Relaxed structures: Fe3Pt4Cu

The amount of Mn in Fe3Pt4Cu was varied, by putting it in place of one Fe atom (site 2 of 2) in cells of 32 and 16 atoms. In each cell the atoms and the lattice relaxed.

Fe3Pt4Cu (P4/mmm), spin-polarized, relaxed in HSE06:
{"group": "P4/mmm", "cell": {"a": 2.759, "c": 14.732}, "sites": [["Cu", "1b", 0, 0, 0.5], ["Fe", "1a", 0, 0, 0], ["Fe", "2g", 0, 0, 0.253], ["Pt", "2h", 0.5, 0.5, 0.1254], ["Pt", "2h", 0.5, 0.5, 0.3768]]}

Mn substituting for Fe (site 2 of 2) in Fe3Pt4Cu (P4/mmm), 8.33% Mn, spin-polarized, relaxed in PBEsol:
{"group": "I4mm", "cell": {"a": 5.428, "c": 29.128}, "sites": [["Cu", "2a", 0, 0, 0.2501], ["Cu", "2a", 0, 0, 0.7502], ["Cu", "4b", 0, 0.5, 0.2501], ["Fe", "2a", 0, 0, 0], ["Fe", "2a", 0, 0, 0.3738], ["Fe", "2a", 0, 0, 0.4999], ["Fe", "2a", 0, 0, 0.6263], ["Fe", "2a", 0, 0, 0.8737], ["Fe", "4b", 0, 0.5, 0.1262], ["Fe", "4b", 0, 0.5, 0.3738], ["Fe", "4b", 0, 0.5, 0.4999], ["Mn", "2a", 0, 0, 0.1261], ["Pt", "8c", 0.2495, 0.2495, 0.5628], ["Pt", "8c", 0.2498, 0.2498, 0.6877], ["Pt", "8c", 0.25, 0.25, 0.3126], ["Pt", "8c", 0.25, 0.25, 0.437]]}

Mn substituting for Fe (site 2 of 2) in Fe3Pt4Cu (P4/mmm), 16.7% Mn, spin-polarized, relaxed in PBEsol:
16
Lattice="-2.7047 2.7047 0 -2.7047 -2.7047 0 2.7047 0 14.6676" pbc="T T T"
Pt -1.352 -1.352 1.837
Pt -1.352 1.352 1.837
Fe -2.705 0 3.696
Mn 0 0 3.697
Pt -1.352 -1.352 5.507
Pt -1.352 1.352 5.507
Cu -2.705 0 7.341
Cu 0 0 7.343
Pt -1.352 -1.352 9.176
Pt -1.352 1.352 9.176
Fe -2.705 0 10.967
Fe 0 0 10.968
Pt -1.352 -1.352 12.817
Pt -1.352 1.352 12.817
Fe -2.705 0 14.664
Fe 0 0 14.658
